Relaxed structures: Pnma BaCeO3(001) on F-43m AlSb(110)

1 cell of BaCeO3(001) on 2 of AlSb(110), with [100] along [001]; the film is strained by −0.5% and −0.7% in the plane and +0.5% along its normal. The learned potential PET-MAD placed the film on the substrate, for up to three pairs of terminations. DFT then relaxed up to 6 Å on each side of the interface, with the rest of the substrate held and the rest of the film rigid, and the same atoms of each slab alone.

The interface (22 Al, 12 Ba, 12 Ce, 36 O and 22 Sb atoms), relaxed in r2SCAN+rVV10:
104
Lattice="0 6.1652 0 -8.7189 0 0 0 0 56" pbc="T T F"
Sb -6.543 1.735 7.356
Sb -2.184 1.735 7.356
Al -4.366 0.486 8.167
Al -0.007 0.486 8.167
Al -6.537 3.056 9.684
Al -2.177 3.056 9.684
Sb -8.717 4.606 9.823
Sb -4.357 4.606 9.823
Sb -6.538 1.57 11.937
Sb -2.178 1.57 11.937
Al -4.36 0.02 11.982
Al -0.001 0.02 11.982
Al -6.539 3.083 14.139
Al -2.18 3.083 14.139
Sb -4.359 4.624 14.139
Sb 0 4.624 14.139
Al -4.359 0 16.319
Al 0 0 16.319
Sb -6.539 1.541 16.319
Sb -2.18 1.541 16.319
Al -6.539 3.083 18.499
Al -2.18 3.083 18.499
Sb -4.359 4.624 18.499
Sb 0 4.624 18.499
Al -4.359 0 20.679
Al 0 0 20.679
Sb -6.539 1.541 20.679
Sb -2.18 1.541 20.679
Al -6.539 3.083 22.858
Al -2.18 3.083 22.858
Sb -4.359 4.624 22.858
Sb 0 4.624 22.858
Al -8.716 0.002 25.039
Al -4.362 0.002 25.039
Sb -6.539 1.543 25.029
Sb -2.18 1.537 25.025
Al -6.539 3.087 27.203
Al -2.18 3.097 27.183
Sb -8.717 4.632 27.217
Sb -4.361 4.632 27.218
Al -4.356 0.005 29.409
Al -0.002 0.005 29.407
Sb -6.539 1.644 29.421
Sb -2.179 1.677 29.409
O -4.344 5.264 30.92
O -0.014 5.264 30.918
Ce -8.711 3.288 32.003
Ce -4.363 3.288 32.005
Ba -2.179 0.033 32.327
O -6.537 3.478 32.359
Ba -6.538 6.16 32.395
O -2.178 3.475 32.501
O -8.601 1.576 33.394
O -4.477 1.569 33.385
O -8.587 4.636 33.87
O -4.488 4.631 33.882
O -2.181 0.178 34.917
Ba -6.532 3.226 35.094
Ba -2.174 3.406 35.189
Ce -4.331 0.229 35.267
Ce -0.027 0.222 35.264
O -6.539 0.314 35.578
O -0.398 1.919 36.65
O -3.983 1.974 36.612
O -0.395 5.004 36.962
O -3.975 5.059 36.999
O -6.537 3.423 37.857
Ba -2.181 0.361 38.332
Ba -6.538 0.096 38.413
Ce -4.36 3.312 38.371
Ce -0.001 3.31 38.371
O -2.185 3.196 38.885
O -8.315 1.628 39.789
O -4.744 1.572 39.752
O -8.331 4.704 40.093
O -4.743 4.652 40.126
O -2.186 0.124 40.992
Ce -4.361 0.228 41.506
Ce -0.001 0.229 41.507
Ba -6.54 3.181 41.464
Ba -2.18 3.44 41.543
O -6.537 0.329 42.021
O -0.398 1.919 42.917
O -3.983 1.974 42.879
O -0.395 5.004 43.229
O -3.975 5.059 43.266
O -6.539 3.434 44.134
Ba -6.535 0.05 44.636
Ba -2.172 0.331 44.662
Ce -8.713 3.308 44.659
Ce -4.358 3.313 44.658
O -2.179 3.123 45.187
O -4.697 1.444 45.872
O -8.354 1.458 45.891
O -8.455 4.686 46.381
O -4.622 4.672 46.395
O -2.176 0.049 47.6
Ce -8.657 0.439 47.768
Ce -4.418 0.437 47.761
Ba -2.181 3.494 47.788
Ba -6.542 3.461 47.936
O -6.537 6.088 48.279
O -4.3 2.266 48.635
O -0.063 2.268 48.643

The strained slab of Pnma BaCeO3(001) alone (12 Ba, 12 Ce and 36 O atoms), relaxed in r2SCAN+rVV10:
60
Lattice="0 6.1652 0 -8.7189 0 0 0 0 30.72" pbc="T T F"
O -4.316 5.321 6.641
O -0.051 5.321 6.632
O -6.54 2.966 7.086
Ba -6.543 0.305 7.535
Ba -2.183 0.367 7.542
Ce -8.666 3.493 7.514
Ce -4.415 3.492 7.522
O -2.18 3.182 7.689
O -8.537 1.648 8.904
O -4.546 1.637 8.893
O -8.348 4.597 9.379
O -4.716 4.586 9.398
O -2.181 0.04 10.135
Ba -2.175 3.412 10.616
Ce -4.35 0.242 10.658
Ce -0.011 0.236 10.654
Ba -6.538 3.164 10.652
O -6.54 0.375 11.112
O -3.984 1.991 12.033
O -0.398 1.935 12.071
O -0.396 5.021 12.383
O -3.975 5.075 12.42
O -6.538 3.44 13.278
Ba -6.539 0.112 13.834
Ba -2.181 0.377 13.753
Ce -4.361 3.328 13.792
Ce -0.002 3.327 13.792
O -2.186 3.212 14.306
O -8.316 1.645 15.21
O -4.744 1.589 15.173
O -8.332 4.721 15.514
O -4.744 4.669 15.547
O -2.186 0.141 16.413
Ce -4.362 0.244 16.927
Ce -0.001 0.245 16.927
Ba -6.541 3.197 16.885
Ba -2.181 3.457 16.963
O -6.537 0.346 17.442
O -0.398 1.935 18.337
O -3.984 1.991 18.299
O -0.396 5.021 18.65
O -3.975 5.075 18.687
O -6.539 3.451 19.555
Ba -6.536 0.067 20.057
Ba -2.172 0.348 20.083
Ce -8.714 3.324 20.08
Ce -4.359 3.33 20.079
O -2.18 3.14 20.608
O -8.354 1.475 21.311
O -4.698 1.461 21.293
O -8.456 4.702 21.802
O -4.622 4.689 21.815
O -2.177 0.066 23.02
Ce -8.658 0.456 23.189
Ce -4.419 0.453 23.182
Ba -2.182 3.511 23.209
Ba -6.542 3.478 23.357
O -6.537 6.104 23.699
O -4.3 2.283 24.055
O -0.064 2.284 24.064

The interface (22 Al, 12 Ba, 12 Ce, 36 O and 22 Sb atoms), relaxed in r2SCAN+rVV10:
104
Lattice="0 6.1652 0 -8.7189 0 0 0 0 56" pbc="T T F"
Sb -6.543 1.735 7.309
Sb -2.184 1.735 7.309
Al -4.366 0.486 8.119
Al -0.007 0.486 8.119
Al -6.537 3.056 9.637
Al -2.177 3.056 9.637
Sb -8.717 4.606 9.775
Sb -4.357 4.606 9.775
Al -4.36 0.02 11.935
Al -0.001 0.02 11.935
Sb -6.538 1.57 11.89
Sb -2.178 1.57 11.89
Al -6.539 3.083 14.092
Al -2.18 3.083 14.092
Sb -4.359 4.624 14.092
Sb 0 4.624 14.092
Al -4.359 0 16.272
Al 0 0 16.272
Sb -6.539 1.541 16.272
Sb -2.18 1.541 16.272
Al -6.539 3.083 18.452
Al -2.18 3.083 18.452
Sb -4.359 4.624 18.452
Sb 0 4.624 18.452
Al -4.359 0 20.631
Al 0 0 20.631
Sb -6.539 1.541 20.631
Sb -2.18 1.541 20.631
Al -6.539 3.083 22.811
Al -2.18 3.083 22.811
Sb -4.359 4.624 22.811
Sb 0 4.624 22.811
Al -4.358 0 24.993
Al -0.003 0.001 24.992
Sb -6.54 1.535 24.978
Sb -2.181 1.541 24.982
Al -6.541 3.092 27.141
Al -2.182 3.087 27.157
Sb -4.361 4.63 27.173
Sb -0.002 4.629 27.171
Al -8.715 0.007 29.357
Al -4.369 0.007 29.361
Sb -2.183 1.642 29.376
Sb -6.542 1.676 29.372
O -8.699 5.273 30.868
O -4.386 5.274 30.874
Ce -4.352 3.296 31.961
Ce -0.014 3.297 31.96
Ba -6.544 0.011 32.307
O -2.185 3.509 32.307
Ba -2.183 0.024 32.365
O -6.544 3.434 32.457
O -4.198 1.668 33.483
O -0.175 1.685 33.502
O -4.263 4.708 33.734
O -0.109 4.725 33.714
O -6.546 0.321 34.883
Ba -2.174 3.291 35.046
Ba -6.536 3.224 35.138
Ce -8.694 0.169 35.255
Ce -4.393 0.176 35.251
O -2.185 0.193 35.564
O -8.348 4.621 36.601
O -4.762 4.677 36.639
O -8.34 1.537 36.989
O -4.76 1.592 36.951
O -2.183 3.172 37.846
Ba -6.545 0.07 38.321
Ba -2.184 0.335 38.402
Ce -4.366 3.285 38.36
Ce -0.006 3.284 38.36
O -6.55 3.4 38.874
O -0.389 5.023 39.741
O -3.961 4.968 39.778
O -3.977 1.891 40.082
O -0.389 1.943 40.115
O -6.551 0.306 40.981
Ce -4.365 0.202 41.496
Ce -0.007 0.203 41.495
Ba -6.545 3.156 41.532
Ba -2.186 3.415 41.453
O -2.183 0.101 42.01
O -8.348 4.621 42.868
O -4.762 4.677 42.906
O -4.76 1.592 43.218
O -8.34 1.537 43.255
O -2.187 3.406 44.122
Ce -0.005 3.249 44.641
Ce -4.361 3.254 44.643
Ba -6.53 0.14 44.688
Ba -2.176 0.099 44.659
O -6.546 3.111 45.214
O -3.843 1.585 46.041
O -0.563 1.619 46.066
O -4.146 4.799 46.24
O -0.219 4.823 46.218
O -6.539 0.076 47.586
Ce -4.285 0.458 47.812
Ce -0.071 0.463 47.806
Ba -2.176 3.418 47.767
Ba -6.533 3.497 47.816
O -2.18 6.021 48.279
O -8.643 2.286 48.692
O -4.416 2.29 48.686

The strained slab of Pnma BaCeO3(001) alone (12 Ba, 12 Ce and 36 O atoms), relaxed in r2SCAN+rVV10:
60
Lattice="0 6.1652 0 -8.7189 0 0 0 0 30.72" pbc="T T F"
O -8.666 5.34 6.581
O -4.415 5.341 6.59
O -2.184 2.933 7.063
Ba -6.541 0.36 7.517
Ce -4.299 3.514 7.479
Ce -0.07 3.519 7.48
Ba -2.183 0.296 7.597
O -6.544 3.239 7.708
O -4.205 1.745 9.017
O -0.169 1.767 9.041
O -3.869 4.699 9.247
O -0.534 4.727 9.223
O -6.549 0.027 10.1
Ba -2.178 3.218 10.625
Ba -6.534 3.252 10.592
Ce -4.373 0.193 10.654
Ce -0.002 0.187 10.658
O -2.189 0.361 11.121
O -8.35 4.639 12.033
O -4.764 4.694 12.071
O -8.342 1.554 12.421
O -4.762 1.609 12.383
O -2.185 3.19 13.278
Ba -6.547 0.087 13.753
Ba -2.186 0.352 13.834
Ce -4.368 3.303 13.792
Ce -0.008 3.302 13.793
O -6.552 3.417 14.307
O -3.963 4.985 15.21
O -0.392 5.041 15.173
O -3.979 1.909 15.514
O -0.391 1.961 15.547
O -6.553 0.324 16.414
Ce -4.367 0.219 16.928
Ce -0.009 0.22 16.928
Ba -2.188 3.433 16.886
Ba -6.547 3.173 16.964
O -2.185 0.119 17.442
O -8.35 4.639 18.3
O -4.764 4.694 18.338
O -8.342 1.554 18.688
O -4.762 1.609 18.65
O -2.189 3.424 19.554
Ba -2.179 0.116 20.091
Ba -6.532 0.157 20.121
Ce -4.363 3.272 20.076
Ce -0.007 3.267 20.073
O -6.548 3.128 20.646
O -3.845 1.603 21.473
O -0.565 1.636 21.499
O -0.221 4.84 21.65
O -4.148 4.817 21.673
O -6.541 0.094 23.018
Ce -4.287 0.476 23.244
Ce -0.073 0.481 23.238
Ba -2.178 3.435 23.199
Ba -6.535 3.514 23.248
O -2.182 6.038 23.712
O -8.645 2.303 24.124
O -4.418 2.307 24.118

The interface (22 Al, 12 Ba, 12 Ce, 36 O and 22 Sb atoms), relaxed in r2SCAN+rVV10:
104
Lattice="0 6.1652 0 -8.7189 0 0 0 0 56" pbc="T T F"
Sb -6.543 1.735 7.272
Sb -2.184 1.735 7.272
Al -4.366 0.486 8.082
Al -0.007 0.486 8.082
Al -6.537 3.056 9.599
Al -2.177 3.056 9.599
Sb -8.717 4.606 9.738
Sb -4.357 4.606 9.738
Al -4.36 0.02 11.897
Al -0.001 0.02 11.897
Sb -6.538 1.57 11.852
Sb -2.178 1.57 11.852
Al -6.539 3.083 14.055
Al -2.18 3.083 14.055
Sb -4.359 4.624 14.055
Sb 0 4.624 14.055
Al -4.359 0 16.234
Al 0 0 16.234
Sb -6.539 1.541 16.234
Sb -2.18 1.541 16.234
Al -6.539 3.083 18.414
Al -2.18 3.083 18.414
Sb -4.359 4.624 18.414
Sb 0 4.624 18.414
Al -4.359 0 20.594
Al 0 0 20.594
Sb -6.539 1.541 20.594
Sb -2.18 1.541 20.594
Al -6.539 3.083 22.773
Al -2.18 3.083 22.773
Sb -4.359 4.624 22.773
Sb 0 4.624 22.773
Sb -6.539 1.541 24.945
Sb -2.179 1.534 24.94
Al -8.716 0 24.955
Al -4.362 0.001 24.954
Al -6.539 3.087 27.119
Al -2.179 3.092 27.103
Sb -4.359 4.629 27.133
Sb 0 4.63 27.136
Al -4.353 0.005 29.319
Al -0.007 0.005 29.323
Sb -6.539 1.641 29.339
Sb -2.18 1.675 29.335
O -4.336 5.271 30.831
O -0.023 5.273 30.837
Ce -8.707 3.294 31.921
Ce -4.369 3.295 31.921
Ba -6.537 0.022 32.326
Ba -2.181 0.008 32.269
O -6.54 3.508 32.27
O -2.179 3.432 32.419
O -8.551 1.667 33.448
O -4.531 1.682 33.466
O -8.618 4.706 33.697
O -4.463 4.723 33.677
O -2.181 0.319 34.847
Ba -6.529 3.288 35.005
Ba -2.171 3.222 35.098
Ce -4.33 0.167 35.216
Ce -0.029 0.173 35.213
O -6.539 0.189 35.532
O -3.984 4.619 36.565
O -0.398 4.674 36.602
O -0.395 1.589 36.915
O -3.975 1.534 36.952
O -6.537 3.17 37.81
Ba -2.181 0.067 38.285
Ce -4.361 3.282 38.324
Ce -0.002 3.283 38.324
Ba -6.539 0.332 38.365
O -2.185 3.397 38.838
O -8.315 4.965 39.742
O -4.744 5.021 39.705
O -8.331 1.889 40.045
O -4.744 1.941 40.079
O -2.186 0.303 40.945
Ba -6.54 3.412 41.417
Ce -4.361 0.2 41.459
Ce -0.001 0.199 41.459
Ba -2.18 3.153 41.495
O -6.537 0.099 41.974
O -3.984 4.619 42.831
O -0.398 4.674 42.869
O -3.975 1.534 43.219
O -0.395 1.589 43.182
O -6.552 3.275 44.091
Ba -2.172 0.087 44.604
Ba -6.529 0.244 44.618
Ce -8.715 3.273 44.608
Ce -4.365 3.263 44.596
O -2.179 3.323 45.074
O -8.486 5.165 45.832
O -4.826 1.619 46.034
O -4.613 4.759 46.251
O -8.398 1.99 46.44
O -2.181 0.315 47.401
Ce -8.687 0.065 47.734
Ba -2.175 3.272 47.678
Ce -4.402 0.422 47.779
Ba -6.504 3.378 47.794
O -6.526 0.022 48.128
O -0.133 4.413 48.635
O -4.303 2.223 48.731

The strained slab of Pnma BaCeO3(001) alone (12 Ba, 12 Ce and 36 O atoms), relaxed in r2SCAN+rVV10:
60
Lattice="0 6.1652 0 -8.7189 0 0 0 0 30.72" pbc="T T F"
O -4.3 5.339 6.545
O -0.049 5.339 6.554
O -6.537 2.932 7.027
Ce -8.652 3.513 7.443
Ce -4.423 3.519 7.444
Ba -2.175 0.359 7.482
Ba -6.536 0.295 7.561
O -2.178 3.238 7.673
O -8.558 1.743 8.98
O -4.522 1.766 9.005
O -8.222 4.698 9.211
O -4.887 4.726 9.187
O -2.183 0.026 10.065
Ce -4.355 0.186 10.622
Ce -0.007 0.191 10.618
Ba -6.531 3.217 10.589
Ba -2.168 3.251 10.556
O -6.542 0.359 11.085
O -3.984 4.638 11.997
O -0.399 4.693 12.035
O -0.396 1.608 12.347
O -3.976 1.553 12.385
O -6.538 3.188 13.242
Ba -2.182 0.086 13.717
Ba -6.539 0.351 13.798
Ce -4.361 3.3 13.757
Ce -0.002 3.302 13.756
O -2.186 3.416 14.271
O -4.745 5.039 15.138
O -8.316 4.984 15.174
O -8.332 1.908 15.478
O -4.744 1.96 15.512
O -2.187 0.322 16.378
Ba -6.541 3.431 16.85
Ce -4.362 0.219 16.892
Ce -0.002 0.218 16.892
Ba -2.181 3.172 16.928
O -6.538 0.117 17.406
O -3.984 4.638 18.264
O -0.399 4.693 18.302
O -0.396 1.608 18.614
O -3.976 1.553 18.652
O -6.553 3.293 19.523
Ba -2.173 0.106 20.037
Ce -8.715 3.292 20.041
Ce -4.366 3.282 20.028
Ba -6.53 0.263 20.051
O -2.18 3.342 20.506
O -8.487 5.184 21.264
O -4.827 1.638 21.467
O -4.614 4.777 21.684
O -8.399 2.009 21.872
O -2.182 0.333 22.834
Ba -2.176 3.291 23.11
Ce -8.687 0.084 23.166
Ce -4.403 0.441 23.212
Ba -6.505 3.397 23.226
O -6.527 0.041 23.56
O -0.134 4.432 24.067
O -4.304 2.242 24.164
